Relaxed structures from a DFT study of Mo on Ga's site in GaN (P63mc)

They can include metastable forms and reference structures, such as a clean host or a free molecule. Learned potentials proposed many of the starting structures, and made any amorphous part.

A periodic cell (Ga149MoN150, charge +3), relaxed in r2SCAN:
300
Lattice="15.919 0 0 -7.9595 13.7863 0 0 0 15.5531" pbc="T T T"
Ga 6.382 1.841 0
Ga 9.534 1.841 0
Ga 3.272 1.879 0.028
Ga 12.644 1.879 0.028
Ga 4.801 4.611 0.003
Ga 7.958 4.599 -0.001
Ga 11.115 4.611 0.003
Ga -1.673 4.653 0.027
Ga 1.67 4.653 0.028
Ga -3.196 7.366 0
Ga -0.001 7.368 0.007
Ga 3.193 7.366 0
Ga 6.369 7.351 -0.001
Ga 9.547 7.351 -0.001
Ga -4.771 10.095 0
Ga -1.59 10.112 0
Ga 1.587 10.112 0
Ga 4.768 10.095 0
Ga 7.958 10.079 0.003
Ga -6.359 12.769 0.028
Ga 6.356 12.769 0.028
Ga -3.172 12.86 0.007
Ga -0.001 12.864 0
Ga 3.169 12.86 0.006
N -0.002 1.838 1.837
N 6.366 1.84 1.949
N 9.55 1.84 1.949
N 7.958 4.596 1.95
N -3.187 7.352 1.949
N 3.184 7.352 1.949
N 6.366 7.353 1.95
N 9.55 7.353 1.95
N -4.779 10.109 1.949
N 4.776 10.109 1.949
N 3.185 1.841 1.954
N 12.732 1.841 1.954
N -1.597 4.596 1.954
N 1.594 4.596 1.954
N 4.773 4.595 1.951
N 11.143 4.595 1.951
N -0.002 7.352 1.954
N -1.594 10.11 1.951
N 1.591 10.11 1.951
N 7.958 10.112 1.951
N -6.37 12.864 1.954
N -3.186 12.868 1.954
N -0.001 12.868 1.951
N 3.184 12.868 1.954
N 6.368 12.864 1.954
Ga 1.674 0.871 2.63
Ga 4.802 0.91 2.607
Ga 7.958 0.916 2.597
Ga 11.115 0.91 2.607
Ga 14.242 0.871 2.631
Ga 3.2 3.687 2.617
Ga 6.372 3.679 2.598
Ga 9.544 3.679 2.598
Ga 12.716 3.687 2.617
Ga -0.002 3.773 2.63
Ga 4.779 6.438 2.598
Ga 7.958 6.434 2.595
Ga 11.137 6.438 2.598
Ga -1.599 6.462 2.607
Ga 1.596 6.462 2.607
Ga -3.183 9.193 2.597
Ga -0.002 9.199 2.597
Ga 3.18 9.193 2.597
Ga 6.365 9.185 2.598
Ga 9.551 9.185 2.598
Ga -4.755 11.929 2.607
Ga -1.587 11.944 2.597
Ga 1.584 11.945 2.597
Ga 4.752 11.93 2.607
Ga 7.958 11.928 2.617
N 1.585 0.923 4.541
N 4.772 0.92 4.548
N 7.958 0.919 4.544
N 11.144 0.92 4.548
N 14.332 0.923 4.541
N -0.001 3.67 4.541
N 6.365 3.676 4.545
N 9.551 3.676 4.545
N -1.592 6.432 4.548
N 1.59 6.432 4.548
N 4.773 6.434 4.545
N 7.958 6.434 4.544
N 11.143 6.434 4.545
N -3.185 9.191 4.544
N -0.002 9.19 4.545
N 3.182 9.191 4.544
N 6.366 9.192 4.545
N 9.55 9.192 4.545
N -1.594 11.949 4.545
N 1.591 11.949 4.545
N -4.779 11.95 4.548
N 4.776 11.95 4.548
N 3.182 3.676 4.552
N 12.734 3.676 4.552
N 7.958 11.949 4.552
Ga -0.001 1.838 5.201
Ga 3.194 1.843 5.2
Ga 6.371 1.841 5.19
Ga 9.545 1.841 5.19
Ga 12.722 1.843 5.2
Ga -1.603 4.603 5.2
Ga 1.601 4.603 5.2
Ga 4.783 4.601 5.192
Ga 7.958 4.598 5.187
Ga 11.133 4.601 5.192
Ga -3.19 7.356 5.19
Ga -0.001 7.359 5.192
Ga 3.187 7.356 5.19
Ga 6.368 7.352 5.187
Ga 9.548 7.352 5.187
Ga -4.777 10.105 5.19
Ga -1.593 10.11 5.188
Ga 1.59 10.11 5.188
Ga 4.774 10.105 5.19
Ga 7.958 10.1 5.192
Ga -6.367 12.855 5.2
Ga -3.18 12.865 5.192
Ga -0.001 12.867 5.188
Ga 3.178 12.865 5.192
Ga 6.365 12.855 5.199
N -0.001 1.838 7.144
N 3.181 1.838 7.144
N 6.366 1.839 7.139
N 9.55 1.839 7.139
N 12.736 1.838 7.144
N -1.592 4.595 7.144
N 1.589 4.595 7.144
N 4.774 4.596 7.14
N 7.958 4.596 7.137
N 11.142 4.596 7.14
N -3.185 7.353 7.139
N -0.001 7.353 7.14
N 3.182 7.353 7.139
N 6.366 7.353 7.137
N 9.55 7.353 7.137
N -4.778 10.11 7.139
N -1.594 10.11 7.137
N 1.591 10.11 7.137
N 4.775 10.11 7.139
N 7.958 10.11 7.14
N -6.369 12.869 7.144
N -3.185 12.868 7.14
N -0.001 12.868 7.137
N 3.183 12.868 7.14
N 6.366 12.869 7.143
Ga 1.595 0.917 7.78
Ga 4.781 0.917 7.777
Ga 7.958 0.918 7.776
Ga 11.136 0.917 7.777
Ga 14.321 0.917 7.78
Ga -0.001 3.682 7.78
Ga 3.188 3.68 7.777
Ga 6.369 3.677 7.777
Ga 9.547 3.677 7.777
Ga 12.729 3.68 7.777
Ga -1.594 6.441 7.777
Ga 1.591 6.441 7.777
Ga 4.776 6.436 7.777
Ga 7.958 6.434 7.775
Ga 11.14 6.436 7.777
Ga -3.184 9.192 7.776
Ga -0.001 9.194 7.776
Ga 3.181 9.192 7.776
Ga 6.365 9.188 7.777
Ga 9.551 9.188 7.777
Ga -4.772 11.944 7.777
Ga -1.591 11.947 7.776
Ga 1.588 11.947 7.776
Ga 4.769 11.944 7.777
Ga 7.958 11.943 7.777
N 1.593 0.918 9.744
N 4.776 0.919 9.732
N 7.958 0.918 9.729
N 11.14 0.919 9.733
N 14.323 0.918 9.744
N -0.001 3.679 9.743
N 3.184 3.677 9.735
N 6.367 3.676 9.73
N 9.549 3.676 9.73
N 12.732 3.678 9.735
N -1.594 6.436 9.733
N 1.591 6.436 9.733
N 4.774 6.435 9.73
N 7.958 6.434 9.728
N 11.142 6.434 9.73
N -3.185 9.192 9.729
N -0.001 9.192 9.729
N 3.182 9.192 9.73
N 6.366 9.191 9.73
N 9.551 9.191 9.73
N -4.776 11.947 9.732
N -1.593 11.948 9.729
N 1.59 11.948 9.729
N 4.773 11.947 9.733
N 7.958 11.947 9.735
Ga -0.001 1.838 10.335
Ga 3.196 1.842 10.353
Ga 6.372 1.84 10.363
Ga 9.545 1.84 10.363
Ga 12.72 1.842 10.353
Ga -1.603 4.606 10.353
Ga 1.601 4.606 10.353
Ga 4.783 4.601 10.363
Ga 7.958 4.598 10.364
Ga 11.133 4.601 10.363
Ga -3.189 7.357 10.363
Ga -0.001 7.359 10.363
Ga 3.187 7.357 10.363
Ga 6.368 7.352 10.364
Ga 9.548 7.352 10.364
Ga -4.776 10.105 10.363
Ga -1.593 10.111 10.364
Ga 1.59 10.111 10.364
Ga 4.773 10.105 10.363
Ga 7.958 10.1 10.363
Ga -6.365 12.854 10.353
Ga -3.18 12.864 10.363
Ga -0.001 12.866 10.364
Ga 3.177 12.864 10.363
Ga 6.363 12.854 10.353
N -0.001 1.838 12.338
N 3.187 1.841 12.331
N 6.367 1.839 12.321
N 9.55 1.839 12.321
N 12.729 1.841 12.331
N -1.598 4.598 12.331
N 1.596 4.598 12.331
N 4.776 4.596 12.321
N 7.958 4.596 12.32
N 11.14 4.597 12.322
N -3.186 7.353 12.321
N -0.001 7.354 12.321
N 3.184 7.353 12.321
N 6.367 7.352 12.32
N 9.549 7.353 12.32
N -4.778 10.109 12.321
N -1.593 10.11 12.32
N 1.59 10.11 12.32
N 4.775 10.109 12.321
N 7.958 10.108 12.321
N -6.369 12.862 12.331
N -3.185 12.867 12.321
N -0.001 12.867 12.32
N 3.182 12.867 12.321
N 6.366 12.862 12.331
Ga 1.61 0.908 12.855
Ga 4.791 0.912 12.949
Ga 11.125 0.912 12.949
Ga 14.306 0.908 12.854
Ga -0.001 3.7 12.855
Ga 3.197 3.685 12.949
Ga 12.719 3.685 12.949
Ga -1.595 6.452 12.949
Ga 1.592 6.452 12.949
Ga -4.762 11.938 12.949
Ga 4.76 11.938 12.949
Ga 7.958 11.931 12.949
Ga 7.958 0.916 12.952
Ga 6.372 3.678 12.954
Ga 9.544 3.678 12.954
Ga 4.778 6.438 12.954
Ga 7.958 6.434 12.956
Ga 11.138 6.438 12.954
Ga -3.183 9.193 12.952
Ga -0.001 9.197 12.955
Ga 3.18 9.193 12.952
Ga 6.364 9.186 12.954
Ga 9.552 9.186 12.954
Ga -1.588 11.945 12.955
Ga 1.585 11.945 12.955
N 1.541 0.948 14.94
N 4.772 0.914 14.91
N 7.958 0.915 14.909
N 11.144 0.914 14.91
N 14.375 0.948 14.94
N -0.002 3.62 14.94
N 3.184 3.677 14.912
N 6.366 3.673 14.911
N 9.55 3.674 14.911
N 12.733 3.677 14.912
N -1.587 6.435 14.91
N 1.584 6.435 14.91
N 4.772 6.436 14.911
N 7.958 6.434 14.911
N 11.144 6.436 14.911
N -3.181 9.193 14.909
N -0.002 9.191 14.911
N 3.178 9.193 14.909
N 6.363 9.192 14.911
N 9.553 9.192 14.911
N -1.594 11.949 14.911
N 1.591 11.949 14.911
N 7.958 11.947 14.912
N -4.773 11.953 14.91
N 4.771 11.953 14.91
Mo -0.002 1.838 15.524

A periodic cell (Ga149MoN150, charge +2, net moment 1 μB), relaxed in r2SCAN:
300
Lattice="15.919 0 0 -7.9595 13.7863 0 0 0 15.5531" pbc="T T T"
Ga 6.377 1.839 0
Ga 9.54 1.839 0
Ga 3.243 1.859 0.016
Ga 12.673 1.859 0.016
Ga -1.656 4.648 0.022
Ga 1.653 4.648 0.022
Ga 4.793 4.603 0.002
Ga 7.958 4.596 -0.001
Ga 11.124 4.603 0.002
Ga 6.369 7.349 0
Ga 9.548 7.349 0
Ga -3.195 7.365 0.002
Ga -0.001 7.367 0.007
Ga 3.192 7.365 0.002
Ga -4.774 10.098 0.001
Ga -1.592 10.112 0.001
Ga 1.589 10.112 0.001
Ga 4.771 10.098 0.001
Ga 7.958 10.086 0.003
Ga -6.359 12.794 0.024
Ga 6.356 12.793 0.024
Ga -3.177 12.859 0.004
Ga -0.001 12.864 0
Ga 3.175 12.859 0.004
N -0.002 1.848 1.888
N 3.184 1.84 1.949
N 6.366 1.839 1.95
N 9.55 1.839 1.95
N 12.732 1.84 1.949
N -1.599 4.601 1.957
N 1.596 4.601 1.957
N 4.774 4.595 1.952
N 7.958 4.595 1.951
N 11.143 4.595 1.952
N -3.188 7.355 1.952
N -0.001 7.354 1.955
N 3.185 7.355 1.952
N 6.367 7.352 1.951
N 9.55 7.352 1.951
N -4.779 10.111 1.952
N -1.594 10.11 1.952
N 1.591 10.11 1.952
N 4.776 10.111 1.952
N 7.958 10.111 1.954
N -6.371 12.869 1.959
N -3.187 12.868 1.953
N -0.001 12.868 1.952
N 3.184 12.868 1.954
N 6.369 12.868 1.96
Ga 1.635 0.901 2.613
Ga 4.79 0.913 2.601
Ga 7.958 0.917 2.595
Ga 11.126 0.913 2.601
Ga 14.28 0.901 2.614
Ga -0.002 3.744 2.62
Ga 3.195 3.683 2.609
Ga 6.37 3.677 2.596
Ga 9.546 3.677 2.596
Ga 12.721 3.683 2.608
Ga 4.778 6.437 2.597
Ga 7.958 6.433 2.594
Ga 11.138 6.437 2.596
Ga -1.598 6.456 2.605
Ga 1.595 6.456 2.605
Ga -3.185 9.194 2.596
Ga -0.001 9.198 2.596
Ga 3.182 9.194 2.597
Ga 6.366 9.187 2.597
Ga 9.55 9.187 2.597
Ga -4.766 11.939 2.604
Ga -1.59 11.947 2.595
Ga 1.587 11.946 2.595
Ga 4.763 11.939 2.604
Ga 7.958 11.936 2.611
N 1.586 0.923 4.542
N 4.772 0.92 4.546
N 7.958 0.919 4.544
N 11.144 0.92 4.546
N 14.33 0.923 4.542
N -0.001 3.673 4.543
N 3.182 3.676 4.55
N 6.366 3.676 4.545
N 9.55 3.676 4.545
N 12.734 3.676 4.55
N -1.593 6.433 4.55
N 1.59 6.433 4.55
N 4.774 6.433 4.546
N 7.958 6.433 4.544
N 11.143 6.433 4.546
N -3.185 9.192 4.546
N -0.001 9.191 4.546
N 3.183 9.192 4.546
N 6.366 9.191 4.546
N 9.55 9.191 4.546
N -4.778 11.95 4.549
N -1.594 11.949 4.545
N 1.591 11.949 4.545
N 4.775 11.95 4.549
N 7.958 11.949 4.553
Ga -0.001 1.838 5.198
Ga 3.188 1.841 5.195
Ga 6.369 1.84 5.187
Ga 9.547 1.84 5.187
Ga 12.728 1.841 5.195
Ga -1.6 4.601 5.195
Ga 1.597 4.601 5.195
Ga 4.78 4.599 5.189
Ga 7.958 4.597 5.186
Ga 11.136 4.599 5.189
Ga -3.189 7.356 5.189
Ga -0.001 7.358 5.191
Ga 3.186 7.356 5.189
Ga 6.368 7.352 5.186
Ga 9.549 7.352 5.186
Ga -4.777 10.107 5.189
Ga -1.593 10.111 5.187
Ga 1.59 10.111 5.187
Ga 4.775 10.107 5.189
Ga 7.958 10.104 5.19
Ga -6.368 12.861 5.194
Ga -3.182 12.866 5.189
Ga -0.001 12.867 5.186
Ga 3.179 12.866 5.189
Ga 6.365 12.861 5.194
N -0.001 1.839 7.144
N 3.181 1.838 7.143
N 6.366 1.839 7.137
N 9.55 1.839 7.137
N 12.736 1.838 7.143
N -1.592 4.595 7.143
N 1.589 4.595 7.143
N 4.774 4.596 7.139
N 7.958 4.595 7.137
N 11.142 4.596 7.139
N -3.185 7.353 7.139
N -0.001 7.353 7.141
N 3.183 7.353 7.139
N 6.366 7.353 7.137
N 9.55 7.353 7.137
N -4.778 10.11 7.139
N -1.593 10.11 7.138
N 1.591 10.11 7.138
N 4.775 10.11 7.139
N 7.958 10.11 7.14
N -6.369 12.87 7.142
N -3.185 12.868 7.139
N -0.001 12.868 7.137
N 3.182 12.868 7.139
N 6.366 12.87 7.142
Ga 1.593 0.918 7.781
Ga 4.779 0.917 7.776
Ga 7.958 0.918 7.775
Ga 11.138 0.917 7.776
Ga 14.324 0.918 7.781
Ga -0.001 3.68 7.782
Ga 3.186 3.679 7.777
Ga 6.368 3.677 7.776
Ga 9.548 3.677 7.776
Ga 12.73 3.679 7.777
Ga -1.594 6.439 7.777
Ga 1.591 6.439 7.777
Ga 4.776 6.435 7.777
Ga 7.958 6.434 7.776
Ga 11.14 6.435 7.777
Ga -3.184 9.192 7.776
Ga -0.001 9.194 7.777
Ga 3.182 9.192 7.776
Ga 6.366 9.189 7.777
Ga 9.55 9.189 7.777
Ga -4.774 11.946 7.776
Ga -1.591 11.948 7.776
Ga 1.589 11.948 7.776
Ga 4.771 11.946 7.776
Ga 7.958 11.944 7.776
N 1.591 0.919 9.743
N 4.776 0.918 9.73
N 7.958 0.918 9.729
N 11.14 0.918 9.73
N 14.326 0.919 9.743
N -0.001 3.678 9.744
N 3.183 3.678 9.733
N 6.366 3.676 9.73
N 9.55 3.676 9.73
N 12.733 3.678 9.733
N -1.594 6.435 9.733
N 1.591 6.435 9.733
N 4.775 6.434 9.73
N 7.958 6.433 9.729
N 11.142 6.434 9.73
N -3.185 9.191 9.73
N -0.001 9.192 9.73
N 3.182 9.191 9.73
N 6.366 9.19 9.73
N 9.55 9.19 9.73
N -4.776 11.947 9.73
N -1.593 11.948 9.729
N 1.59 11.948 9.729
N 4.773 11.947 9.73
N 7.958 11.946 9.732
Ga -0.001 1.839 10.354
Ga 3.193 1.841 10.356
Ga 6.37 1.839 10.364
Ga 9.546 1.839 10.364
Ga 12.723 1.841 10.356
Ga -1.601 4.603 10.359
Ga 1.598 4.603 10.359
Ga 4.78 4.599 10.365
Ga 7.958 4.597 10.365
Ga 11.136 4.599 10.365
Ga -3.189 7.356 10.365
Ga -0.001 7.358 10.365
Ga 3.186 7.356 10.365
Ga 6.368 7.352 10.366
Ga 9.548 7.352 10.366
Ga -4.777 10.106 10.365
Ga -1.593 10.111 10.366
Ga 1.59 10.111 10.366
Ga 4.774 10.106 10.365
Ga 7.958 10.103 10.365
Ga -6.367 12.856 10.357
Ga -3.182 12.865 10.364
Ga -0.001 12.867 10.365
Ga 3.179 12.865 10.364
Ga 6.364 12.856 10.357
N 3.189 1.842 12.322
N 6.367 1.839 12.32
N 9.549 1.839 12.32
N 12.727 1.842 12.323
N -1.598 4.6 12.331
N 1.595 4.6 12.331
N 4.775 4.596 12.322
N 7.958 4.595 12.32
N 11.141 4.596 12.322
N -3.187 7.353 12.321
N -0.001 7.354 12.323
N 3.184 7.353 12.321
N 6.367 7.352 12.321
N 9.549 7.352 12.321
N -4.778 10.108 12.32
N -1.594 10.11 12.321
N 1.591 10.11 12.321
N 4.775 10.108 12.321
N 7.958 10.108 12.322
N -6.369 12.86 12.324
N -3.185 12.866 12.321
N -0.001 12.867 12.32
N 3.183 12.866 12.321
N 6.366 12.86 12.324
N -0.001 1.842 12.351
Ga 1.615 0.906 12.888
Ga 4.787 0.913 12.95
Ga 11.13 0.913 12.95
Ga 14.302 0.906 12.888
Ga -0.001 3.703 12.889
Ga 7.958 0.916 12.954
Ga 3.194 3.681 12.952
Ga 6.37 3.676 12.956
Ga 9.546 3.676 12.956
Ga 12.722 3.682 12.952
Ga 4.777 6.437 12.957
Ga 7.958 6.433 12.958
Ga 11.139 6.437 12.957
Ga -1.596 6.451 12.954
Ga 1.593 6.451 12.955
Ga -3.184 9.193 12.955
Ga -0.001 9.197 12.957
Ga 3.181 9.193 12.955
Ga 6.365 9.186 12.957
Ga 9.551 9.186 12.957
Ga -4.768 11.939 12.953
Ga -1.59 11.946 12.957
Ga 1.587 11.946 12.957
Ga 4.765 11.939 12.953
Ga 7.958 11.935 12.955
N 1.566 0.901 14.907
N 4.772 0.913 14.908
N 7.958 0.915 14.91
N 11.144 0.913 14.908
N 14.35 0.9 14.908
N 3.182 3.673 14.913
N 6.366 3.673 14.911
N 9.55 3.673 14.911
N 12.735 3.673 14.913
N -1.592 6.444 14.912
N 1.59 6.444 14.912
N 4.772 6.433 14.913
N 7.958 6.431 14.912
N 11.144 6.433 14.913
N -3.183 9.194 14.91
N -0.001 9.193 14.912
N 3.18 9.193 14.911
N 6.364 9.188 14.913
N 9.552 9.188 14.912
N -4.773 11.945 14.911
N -1.593 11.949 14.912
N 1.591 11.949 14.912
N 4.77 11.945 14.911
N 7.958 11.94 14.916
N -0.001 3.689 14.953
Mo -0.002 1.854 15.499

A periodic cell (Ga149MoN150, charge +1, net moment 2 μB), relaxed in r2SCAN:
300
Lattice="15.919 0 0 -7.9595 13.7863 0 0 0 15.5531" pbc="T T T"
Ga 3.235 1.848 0.014
Ga 6.377 1.84 0.002
Ga 9.539 1.84 0.002
Ga 12.681 1.848 0.014
Ga -1.628 4.636 0.014
Ga 1.625 4.636 0.014
Ga 4.784 4.601 0.002
Ga 7.958 4.598 0
Ga 11.132 4.601 0.002
Ga -3.192 7.362 0.002
Ga -0.001 7.362 0.003
Ga 3.189 7.362 0.002
Ga 6.368 7.352 0
Ga 9.548 7.352 0
Ga -4.773 10.1 0.002
Ga -1.592 10.111 0
Ga 1.589 10.111 0
Ga 4.77 10.1 0.002
Ga 7.958 10.099 0.002
Ga -6.351 12.817 0.014
Ga 6.349 12.817 0.014
Ga -3.177 12.863 0.003
Ga -0.001 12.866 0
Ga 3.174 12.863 0.003
N -0.001 1.838 1.945
N 3.186 1.839 1.957
N 6.367 1.839 1.953
N 9.549 1.839 1.953
N 12.73 1.839 1.957
N -1.596 4.598 1.957
N 1.593 4.598 1.957
N 4.774 4.595 1.953
N 7.958 4.596 1.952
N 11.142 4.596 1.953
N -3.186 7.353 1.953
N -0.001 7.353 1.954
N 3.183 7.353 1.953
N 6.366 7.353 1.952
N 9.55 7.353 1.952
N -4.777 10.109 1.953
N -1.594 10.11 1.953
N 1.591 10.11 1.953
N 4.774 10.109 1.953
N 7.958 10.11 1.953
N -6.368 12.864 1.957
N -3.185 12.867 1.954
N -0.001 12.868 1.953
N 3.183 12.867 1.954
N 6.365 12.864 1.957
Ga 1.611 0.907 2.606
Ga 4.783 0.916 2.6
Ga 7.958 0.918 2.595
Ga 11.133 0.916 2.6
Ga 14.305 0.907 2.606
Ga -0.001 3.7 2.606
Ga 3.188 3.68 2.602
Ga 6.368 3.677 2.595
Ga 9.548 3.677 2.595
Ga 12.728 3.68 2.602
Ga -1.595 6.443 2.6
Ga 1.592 6.443 2.6
Ga 4.776 6.435 2.595
Ga 7.958 6.434 2.594
Ga 11.14 6.435 2.595
Ga -3.184 9.192 2.595
Ga -0.001 9.194 2.594
Ga 3.181 9.192 2.595
Ga 6.366 9.189 2.595
Ga 9.55 9.189 2.595
Ga -4.77 11.942 2.6
Ga -1.591 11.947 2.594
Ga 1.588 11.947 2.594
Ga 4.767 11.942 2.6
Ga 7.958 11.942 2.602
N 1.59 0.92 4.548
N 4.774 0.919 4.549
N 7.958 0.919 4.546
N 11.142 0.919 4.549
N 14.327 0.92 4.548
N -0.001 3.675 4.548
N 3.182 3.676 4.55
N 6.366 3.676 4.546
N 9.55 3.676 4.546
N 12.734 3.676 4.55
N -1.593 6.433 4.549
N 1.59 6.433 4.549
N 4.774 6.434 4.546
N 7.958 6.434 4.545
N 11.142 6.434 4.546
N -3.185 9.191 4.546
N -0.001 9.191 4.545
N 3.182 9.191 4.546
N 6.366 9.191 4.546
N 9.55 9.191 4.546
N -4.777 11.949 4.549
N -1.593 11.948 4.545
N 1.591 11.948 4.545
N 4.775 11.949 4.548
N 7.958 11.949 4.55
Ga -0.001 1.838 5.192
Ga 3.186 1.839 5.191
Ga 6.368 1.839 5.187
Ga 9.548 1.839 5.187
Ga 12.731 1.839 5.191
Ga -1.596 4.598 5.191
Ga 1.593 4.598 5.191
Ga 4.777 4.597 5.187
Ga 7.958 4.596 5.185
Ga 11.139 4.597 5.187
Ga -3.187 7.354 5.187
Ga -0.001 7.355 5.188
Ga 3.184 7.354 5.187
Ga 6.367 7.352 5.185
Ga 9.549 7.352 5.185
Ga -4.777 10.108 5.187
Ga -1.593 10.11 5.186
Ga 1.59 10.11 5.186
Ga 4.774 10.108 5.187
Ga 7.958 10.107 5.187
Ga -6.368 12.864 5.191
Ga -3.183 12.866 5.187
Ga -0.001 12.867 5.186
Ga 3.18 12.866 5.187
Ga 6.365 12.864 5.191
N -0.001 1.838 7.144
N 3.181 1.838 7.142
N 6.366 1.839 7.138
N 9.55 1.839 7.138
N 12.735 1.838 7.142
N -1.592 4.595 7.142
N 1.589 4.595 7.142
N 4.775 4.596 7.138
N 7.958 4.596 7.137
N 11.141 4.596 7.138
N -3.186 7.353 7.138
N -0.001 7.353 7.139
N 3.183 7.353 7.138
N 6.366 7.353 7.137
N 9.55 7.353 7.137
N -4.777 10.11 7.138
N -1.593 10.11 7.138
N 1.59 10.11 7.138
N 4.775 10.11 7.138
N 7.958 10.11 7.138
N -6.369 12.869 7.142
N -3.185 12.867 7.139
N -0.001 12.867 7.138
N 3.182 12.867 7.139
N 6.366 12.869 7.142
Ga 1.591 0.919 7.782
Ga 4.777 0.918 7.776
Ga 7.958 0.919 7.776
Ga 11.139 0.918 7.776
Ga 14.326 0.919 7.782
Ga -0.001 3.677 7.782
Ga 3.185 3.678 7.776
Ga 6.367 3.677 7.776
Ga 9.549 3.677 7.776
Ga 12.731 3.678 7.776
Ga -1.594 6.437 7.776
Ga 1.591 6.437 7.776
Ga 4.775 6.434 7.776
Ga 7.958 6.434 7.776
Ga 11.141 6.435 7.776
Ga -3.185 9.191 7.776
Ga -0.001 9.192 7.776
Ga 3.182 9.191 7.776
Ga 6.366 9.19 7.776
Ga 9.55 9.19 7.776
Ga -4.775 11.946 7.776
Ga -1.592 11.948 7.776
Ga 1.589 11.948 7.776
Ga 4.772 11.947 7.776
Ga 7.958 11.945 7.776
N 1.589 0.92 9.742
N 4.776 0.918 9.729
N 7.958 0.919 9.729
N 11.14 0.918 9.729
N 14.327 0.92 9.742
N -0.001 3.675 9.742
N 3.185 3.678 9.73
N 6.367 3.677 9.73
N 9.55 3.677 9.73
N 12.732 3.678 9.73
N -1.593 6.436 9.729
N 1.591 6.436 9.729
N 4.775 6.434 9.73
N 7.958 6.434 9.729
N 11.141 6.434 9.73
N -3.185 9.191 9.729
N -0.001 9.192 9.729
N 3.182 9.191 9.729
N 6.366 9.19 9.73
N 9.55 9.191 9.73
N -4.775 11.947 9.729
N -1.593 11.948 9.729
N 1.59 11.948 9.729
N 4.772 11.947 9.729
N 7.958 11.946 9.73
Ga -0.001 1.838 10.373
Ga 3.191 1.841 10.36
Ga 6.369 1.839 10.366
Ga 9.547 1.839 10.366
Ga 12.726 1.841 10.36
Ga -1.6 4.601 10.36
Ga 1.597 4.601 10.36
Ga 4.778 4.598 10.367
Ga 7.958 4.597 10.367
Ga 11.138 4.598 10.367
Ga -3.187 7.355 10.366
Ga -0.001 7.356 10.366
Ga 3.185 7.355 10.366
Ga 6.367 7.352 10.367
Ga 9.549 7.352 10.367
Ga -4.777 10.107 10.366
Ga -1.593 10.11 10.367
Ga 1.59 10.11 10.367
Ga 4.774 10.107 10.366
Ga 7.958 10.106 10.367
Ga -6.367 12.859 10.36
Ga -3.183 12.866 10.366
Ga -0.001 12.867 10.367
Ga 3.18 12.866 10.366
Ga 6.365 12.859 10.36
N 3.193 1.842 12.319
N 6.369 1.84 12.32
N 9.548 1.84 12.32
N 12.724 1.842 12.319
N -1.602 4.602 12.319
N 1.599 4.602 12.319
N 4.776 4.596 12.322
N 7.958 4.596 12.321
N 11.141 4.596 12.322
N -3.188 7.354 12.32
N -0.001 7.354 12.321
N 3.185 7.354 12.32
N 6.367 7.353 12.321
N 9.549 7.353 12.321
N -4.777 10.107 12.32
N -1.593 10.11 12.321
N 1.591 10.11 12.321
N 4.774 10.107 12.32
N 7.958 10.108 12.322
N -6.367 12.857 12.319
N -3.184 12.867 12.321
N -0.001 12.867 12.321
N 3.182 12.867 12.321
N 6.364 12.857 12.319
N -0.001 1.838 12.365
Ga 1.62 0.902 12.917
Ga 14.296 0.902 12.917
Ga -0.001 3.711 12.917
Ga 4.786 0.917 12.955
Ga 7.958 0.918 12.958
Ga 11.131 0.917 12.955
Ga 3.189 3.68 12.957
Ga 6.369 3.677 12.959
Ga 9.547 3.677 12.959
Ga 12.727 3.68 12.957
Ga -1.597 6.445 12.955
Ga 1.594 6.445 12.955
Ga 4.776 6.436 12.959
Ga 7.958 6.434 12.959
Ga 11.14 6.436 12.959
Ga -3.184 9.192 12.957
Ga -0.001 9.194 12.959
Ga 3.182 9.192 12.957
Ga 6.366 9.188 12.959
Ga 9.551 9.188 12.959
Ga -4.769 11.94 12.955
Ga -1.591 11.947 12.959
Ga 1.588 11.947 12.959
Ga 4.767 11.94 12.955
Ga 7.958 11.941 12.957
N 1.642 0.889 14.902
N 4.788 0.915 14.911
N 7.958 0.917 14.912
N 11.129 0.915 14.911
N 14.274 0.89 14.901
N -0.001 3.736 14.901
N 3.182 3.676 14.915
N 6.367 3.676 14.913
N 9.549 3.676 14.913
N 12.734 3.676 14.915
N -1.596 6.447 14.911
N 1.593 6.447 14.911
N 4.774 6.435 14.913
N 7.958 6.434 14.913
N 11.142 6.435 14.913
N -3.183 9.192 14.912
N -0.001 9.193 14.913
N 3.18 9.192 14.912
N 6.365 9.191 14.913
N 9.551 9.191 14.913
N -4.767 11.939 14.911
N -1.591 11.947 14.913
N 1.589 11.947 14.913
N 4.764 11.939 14.911
N 7.958 11.949 14.915
Mo -0.001 1.838 15.473
